Relaxed structures: I4/mcm CuAl2(101) on P-4m2 AlGaAs2(100) [zincblende (110)]

4 cells of CuAl2(101) on 4 of AlGaAs2(100), with [11-1] along [021]; the film is strained by +3.4% and −4.6% in the plane and +1.4% along its normal. The learned potential PET-MAD placed the film on the substrate, for up to three pairs of terminations. DFT then relaxed up to 6 Å on each side of the interface, with the rest of the substrate held and the rest of the film rigid, and the same atoms of each slab alone.

The interface (80 Al, 48 As, 28 Cu and 24 Ga atoms), relaxed in r2SCAN+rVV10:
180
Lattice="7.9918 5.6719 0 -7.9918 5.6719 0 0 0 50.4" pbc="T T F"
As -2.001 4.082 7.202
As 1.995 4.082 7.202
As -2.001 9.754 7.202
As 1.995 9.754 7.202
Ga -3.999 5.254 7.894
Ga -0.003 5.254 7.894
Ga 3.993 5.254 7.894
Ga -0.003 10.925 7.894
Al -1.998 2.846 9.334
Al 1.998 2.846 9.334
Al -1.998 8.518 9.334
Al 1.998 8.518 9.334
As -0.002 1.431 9.451
As -3.998 7.103 9.451
As -0.002 7.103 9.451
As 3.994 7.103 9.451
As -1.995 4.216 11.406
As 2.001 4.216 11.406
Ga -3.992 5.653 11.449
Ga 0.004 5.654 11.449
Ga 3.999 5.654 11.449
As -1.995 9.888 11.406
As 2.001 9.888 11.406
Ga 0.004 11.325 11.449
As 0 1.421 13.428
Al -1.998 2.836 13.428
Al 1.998 2.836 13.428
As -3.996 7.093 13.428
As 0 7.093 13.428
As 3.996 7.093 13.428
Al -1.998 8.508 13.428
Al 1.998 8.508 13.428
Ga 0 0 15.426
As -1.998 4.251 15.426
As 1.998 4.251 15.426
Ga -3.996 5.672 15.426
Ga 0 5.672 15.426
Ga 3.996 5.672 15.426
As -1.998 9.923 15.426
As 1.998 9.923 15.426
As 0 1.421 17.424
Al -1.998 2.836 17.424
Al 1.998 2.836 17.424
As -3.996 7.093 17.424
As 0 7.093 17.424
As 3.996 7.093 17.424
Al -1.998 8.508 17.424
Al 1.998 8.508 17.424
Ga 0 0 19.422
As -1.998 4.251 19.422
As 1.998 4.251 19.422
Ga -3.996 5.672 19.422
Ga 0 5.672 19.422
Ga 3.996 5.672 19.422
As -1.998 9.923 19.422
As 1.998 9.923 19.422
As 0 1.421 21.42
Al -1.998 2.836 21.42
Al 1.998 2.836 21.42
As -3.996 7.093 21.42
As 0 7.093 21.42
As 3.996 7.093 21.42
Al -1.998 8.508 21.42
Al 1.998 8.508 21.42
Ga 0 0 23.418
As -1.998 4.251 23.418
As 1.998 4.251 23.418
Ga -3.996 5.672 23.418
Ga 0 5.672 23.418
Ga 3.996 5.672 23.418
As -1.998 9.923 23.418
As 1.998 9.923 23.418
As -0.001 1.442 25.372
Al -2.006 2.845 25.43
Al 2.019 2.84 25.433
As -4.008 7.063 25.437
As -0.012 7.101 25.39
As 3.998 7.102 25.408
Al -2.031 8.495 25.403
Al 1.996 8.498 25.416
Ga -0.004 5.61 27.314
Ga 0.016 11.265 27.268
As 5.967 4.25 27.393
Ga 3.988 5.691 27.393
As 1.992 9.881 27.429
As -2.016 4.233 27.452
As 2.028 4.256 27.452
Ga -4.004 5.652 27.456
As 0.041 1.475 29.114
As -0.018 6.953 29.34
Al -1.992 8.451 29.358
Al 2.002 2.914 29.528
As -4.049 6.998 29.53
As 3.947 7.165 29.468
Al 1.813 8.613 29.53
Al -1.918 2.936 29.559
Al 0.471 0.622 31.324
Al -0.749 5.492 31.27
Al 5.634 4.307 31.456
Cu -0.508 3.075 31.57
Cu 3.716 5.926 31.571
Al 3.622 8.541 31.568
Al -4.203 5.547 31.706
Cu -2.511 7.33 31.657
Cu 1.602 9.841 31.665
Al 1.996 4.035 31.92
Al -0.109 8.138 32.084
Al 5.999 6.864 32.302
Al -2.463 3.783 33.241
Al 1.639 6.415 33.162
Al -4.46 7.881 33.246
Cu -6.034 5.877 33.397
Al -0.37 10.526 33.379
Cu -0.01 4.493 33.484
Cu 3.971 7.332 33.617
Cu -2.069 8.719 33.604
Al 0.333 2.069 33.782
Al 4.288 4.894 33.835
Al -1.682 6.331 33.865
Al 2.249 9.144 34.04
Al 2.009 4.015 35.007
Al -3.981 5.474 35.053
Al 6.044 6.891 35.102
Al -0.045 8.249 35.12
Cu 0.371 5.841 35.438
Cu -5.671 7.263 35.41
Cu -3.634 3.058 35.47
Cu -1.673 10.118 35.497
Al -1.207 3.91 35.771
Al -7.211 5.33 35.793
Al 2.768 6.731 35.776
Al -3.253 8.146 35.773
Al 0.384 2.14 37.022
Al 4.38 4.976 37.022
Al -1.614 6.394 37.022
Al 2.382 9.23 37.022
Cu 2.786 3.021 37.331
Cu -3.207 4.439 37.331
Cu 6.782 5.856 37.331
Cu 0.788 7.274 37.331
Al 1.114 4.844 37.698
Al -4.88 6.262 37.698
Al 5.11 7.68 37.698
Al -0.884 9.098 37.698
Al -1.184 4.003 38.856
Al -7.178 5.421 38.856
Al 2.812 6.839 38.856
Al -3.182 8.257 38.856
Cu -0.82 1.591 39.216
Cu 3.176 4.427 39.216
Cu -2.818 5.844 39.216
Cu 1.178 8.681 39.216
Al 1.575 2.457 39.549
Al -4.419 3.875 39.549
Al 5.571 5.293 39.549
Al -0.423 6.711 39.549
Al -2.761 2.123 40.762
Al 1.235 4.959 40.762
Al -4.759 6.377 40.762
Al -0.763 9.213 40.762
Cu -0.383 3.045 41.092
Cu 3.613 5.881 41.092
Cu -2.381 7.299 41.092
Cu 1.615 10.135 41.092
Al 0.005 0.66 41.481
Al 4.001 3.496 41.481
Al -1.993 4.914 41.481
Al 2.003 7.75 41.481
Al 1.646 2.673 42.643
Al -4.348 4.091 42.643
Al 5.642 5.509 42.643
Al -0.352 6.927 42.643
Cu 0.023 4.506 43.048
Cu -5.971 5.924 43.048
Cu 4.019 7.342 43.048
Cu -1.975 8.76 43.048
Al -1.804 2.8 43.254
Al 2.192 5.636 43.254
Al -3.802 7.054 43.254
Al 0.194 9.89 43.254

The strained slab of I4/mcm CuAl2(101) alone (56 Al and 28 Cu atoms), relaxed in r2SCAN+rVV10:
84
Lattice="7.9918 5.6719 0 -7.9918 5.6719 0 0 0 25.6" pbc="T T F"
Al 0.919 1.08 6.863
Al 4.91 3.914 6.862
Al -1.084 5.331 6.863
Al 2.911 8.167 6.863
Cu -0.485 2.986 7.145
Cu 3.511 5.823 7.144
Cu -2.482 7.241 7.144
Cu 1.514 10.077 7.144
Al 1.888 3.893 7.448
Al -4.105 5.311 7.448
Al 5.884 6.729 7.448
Al -0.109 8.148 7.448
Al -2.453 3.548 8.663
Al 1.543 6.384 8.663
Al -4.451 7.802 8.663
Al -0.455 10.639 8.663
Cu -0.047 4.462 9.037
Cu -6.04 5.88 9.038
Cu 3.949 7.298 9.037
Cu -2.045 8.716 9.037
Al 0.308 2.051 9.414
Al 4.304 4.887 9.414
Al -1.69 6.305 9.414
Al 2.306 9.141 9.414
Al 1.987 4.022 10.523
Al -4.007 5.44 10.523
Al 5.983 6.858 10.523
Al -0.011 8.276 10.523
Cu -3.636 3.03 10.935
Cu 0.36 5.866 10.935
Cu -5.634 7.284 10.935
Cu -1.638 10.12 10.935
Al -1.227 3.901 11.228
Al -7.221 5.318 11.228
Al 2.768 6.736 11.227
Al -3.225 8.155 11.228
Al 0.404 2.161 12.479
Al 4.4 4.997 12.479
Al -1.594 6.415 12.479
Al 2.402 9.251 12.479
Cu 2.806 3.042 12.788
Cu -3.188 4.46 12.788
Cu 6.802 5.878 12.788
Cu 0.808 7.296 12.788
Al 1.134 4.865 13.155
Al -4.86 6.283 13.155
Al 5.13 7.701 13.155
Al -0.864 9.119 13.155
Al -1.164 4.025 14.313
Al -7.158 5.443 14.313
Al 2.831 6.861 14.313
Al -3.162 8.279 14.313
Cu -0.8 1.612 14.673
Cu 3.196 4.448 14.673
Cu -2.798 5.866 14.673
Cu 1.198 8.702 14.673
Al 1.595 2.479 15.006
Al -4.399 3.897 15.006
Al 5.591 5.315 15.006
Al -0.403 6.733 15.006
Al -2.741 2.145 16.219
Al 1.255 4.981 16.219
Al -4.739 6.399 16.219
Al -0.743 9.235 16.219
Cu -0.363 3.067 16.549
Cu 3.633 5.903 16.549
Cu -2.361 7.321 16.549
Cu 1.635 10.157 16.549
Al 0.025 0.682 16.938
Al 4.021 3.518 16.938
Al -1.973 4.936 16.938
Al 2.023 7.771 16.938
Al 1.666 2.695 18.1
Al -4.328 4.113 18.1
Al 5.661 5.531 18.1
Al -0.332 6.949 18.1
Cu 0.043 4.528 18.505
Cu -5.951 5.946 18.505
Cu 4.039 7.364 18.505
Cu -1.955 8.782 18.505
Al -1.784 2.821 18.711
Al 2.211 5.657 18.711
Al -3.782 7.075 18.711
Al 0.214 9.911 18.711

The interface (80 Al, 48 As, 28 Cu and 24 Ga atoms), relaxed in r2SCAN+rVV10:
180
Lattice="7.9918 5.6719 0 -7.9918 5.6719 0 0 0 50.4" pbc="T T F"
As -0.009 1.241 7.213
As -4.005 6.913 7.213
As -0.009 6.913 7.213
As 3.987 6.913 7.213
Al -2.006 2.427 7.87
Al 1.989 2.427 7.87
Al -2.006 8.099 7.87
Al 1.989 8.099 7.87
Ga 0 0.022 9.36
Ga -3.996 5.694 9.36
Ga 0 5.694 9.36
Ga 3.996 5.694 9.36
As -5.995 4.26 9.452
As -1.999 4.26 9.452
As 1.997 4.26 9.452
As 5.993 4.26 9.452
As -0.003 1.405 11.427
As -3.999 7.076 11.427
As -0.003 7.076 11.427
As 3.993 7.076 11.427
Al -2 2.828 11.452
Al 1.996 2.828 11.452
Al -2 8.499 11.452
Al 1.996 8.499 11.452
Ga 0 0 13.438
As -1.998 4.251 13.438
As 1.998 4.251 13.438
Ga -3.996 5.672 13.438
Ga 0 5.672 13.438
Ga 3.996 5.672 13.438
As -1.998 9.923 13.438
As 1.998 9.923 13.438
As 0 1.421 15.436
Al -1.998 2.836 15.436
Al 1.998 2.836 15.436
As -3.996 7.093 15.436
As 0 7.093 15.436
As 3.996 7.093 15.436
Al -1.998 8.508 15.436
Al 1.998 8.508 15.436
Ga 0 0 17.434
As -1.998 4.251 17.434
As 1.998 4.251 17.434
Ga -3.996 5.672 17.434
Ga 0 5.672 17.434
Ga 3.996 5.672 17.434
As -1.998 9.923 17.434
As 1.998 9.923 17.434
As 0 1.421 19.432
Al -1.998 2.836 19.432
Al 1.998 2.836 19.432
As -3.996 7.093 19.432
As 0 7.093 19.432
As 3.996 7.093 19.432
Al -1.998 8.508 19.432
Al 1.998 8.508 19.432
Ga 0 0 21.43
As -1.998 4.251 21.43
As 1.998 4.251 21.43
Ga -3.996 5.672 21.43
Ga 0 5.672 21.43
Ga 3.996 5.672 21.43
As -1.998 9.923 21.43
As 1.998 9.923 21.43
As 0 1.421 23.427
Al -1.998 2.836 23.427
Al 1.998 2.836 23.427
As -3.996 7.093 23.427
As 0 7.093 23.427
As 3.996 7.093 23.427
Al -1.998 8.508 23.427
Al 1.998 8.508 23.427
As -5.987 4.248 25.428
As -1.991 4.263 25.396
As 5.99 4.256 25.409
Ga 3.97 5.648 25.402
Ga -3.999 5.662 25.42
Ga 0.024 5.673 25.436
Ga 0.006 11.328 25.419
As 1.989 4.218 25.454
Al -1.99 2.758 27.314
Al -1.991 8.444 27.344
As -0.003 1.373 27.431
As -4.002 7.068 27.421
As 0.04 7.092 27.445
As 3.974 7.068 27.394
Al 2.001 8.519 27.425
Al 2 2.8 27.468
As -1.911 4.322 29.159
Ga 4.016 5.636 29.381
As -2.019 9.767 29.388
As 1.967 4.115 29.548
As -5.992 4.268 29.488
Ga -3.9 5.82 29.548
Ga 0.076 5.769 29.538
Ga 7.834 5.764 29.53
Al -2.807 8.207 31.241
Al -1.51 3.375 31.328
Al 3.694 7.076 31.445
Cu 3.491 4.401 31.636
Al -6.377 5.609 31.561
Cu -2.527 5.797 31.568
Cu 1.767 8.683 31.573
Cu -0.386 1.263 31.668
Al 1.815 2.62 31.708
Al 0.041 6.781 31.881
Al 5.938 5.168 32.121
Al -3.962 3.918 32.346
Al 1.535 4.968 33.242
Al -4.445 6.511 33.245
Al -0.307 9.138 33.152
Al -2.323 1.904 33.374
Cu -0.016 2.961 33.396
Cu -1.977 7.248 33.439
Cu -5.996 4.41 33.622
Cu 3.945 5.782 33.578
Al 4.33 3.393 33.848
Al -1.638 4.823 33.768
Al 2.307 7.634 33.83
Al 0.265 0.543 34.033
Al 2.029 2.552 35.039
Al 0.024 6.761 35.002
Al -3.917 3.971 35.113
Al 5.961 5.319 35.124
Cu 0.343 4.341 35.411
Cu -1.608 8.584 35.425
Cu -5.611 5.809 35.467
Cu 4.336 7.189 35.482
Al -1.198 2.406 35.792
Al 2.763 5.216 35.766
Al -3.18 6.659 35.755
Al 0.789 9.475 35.777
Al 0.405 0.633 37.02
Al 4.401 3.469 37.02
Al -1.593 4.887 37.02
Al 2.403 7.723 37.02
Cu -3.186 2.932 37.329
Cu 0.81 5.768 37.329
Cu -5.184 7.186 37.329
Cu -1.188 10.022 37.329
Al 1.135 3.337 37.696
Al -4.859 4.755 37.696
Al 5.131 6.173 37.696
Al -0.863 7.591 37.696
Al -1.163 2.496 38.853
Al 2.833 5.332 38.853
Al -3.161 6.75 38.853
Al 0.835 9.586 38.853
Cu 3.197 2.92 39.214
Cu -2.797 4.338 39.214
Cu 7.193 5.756 39.214
Cu 1.199 7.174 39.214
Al -0.402 5.204 39.547
Al -6.395 6.622 39.547
Al 3.594 8.04 39.547
Al -2.4 9.458 39.547
Al 1.256 3.453 40.76
Al -4.738 4.87 40.76
Al 5.252 6.288 40.76
Al -0.742 7.706 40.76
Cu -0.362 1.539 41.09
Cu 3.634 4.375 41.09
Cu -2.36 5.793 41.09
Cu 1.636 8.629 41.09
Al -1.972 3.407 41.479
Al 2.024 6.243 41.479
Al -3.97 7.661 41.479
Al 0.026 10.497 41.479
Al -0.331 5.42 42.641
Al -6.325 6.838 42.641
Al 3.665 8.256 42.641
Al -2.329 9.674 42.641
Cu 0.044 3 43.046
Cu -5.949 4.418 43.046
Cu 4.04 5.836 43.046
Cu -1.953 7.254 43.046
Al -1.783 1.293 43.252
Al 2.213 4.129 43.252
Al -3.781 5.547 43.252
Al 0.215 8.383 43.252
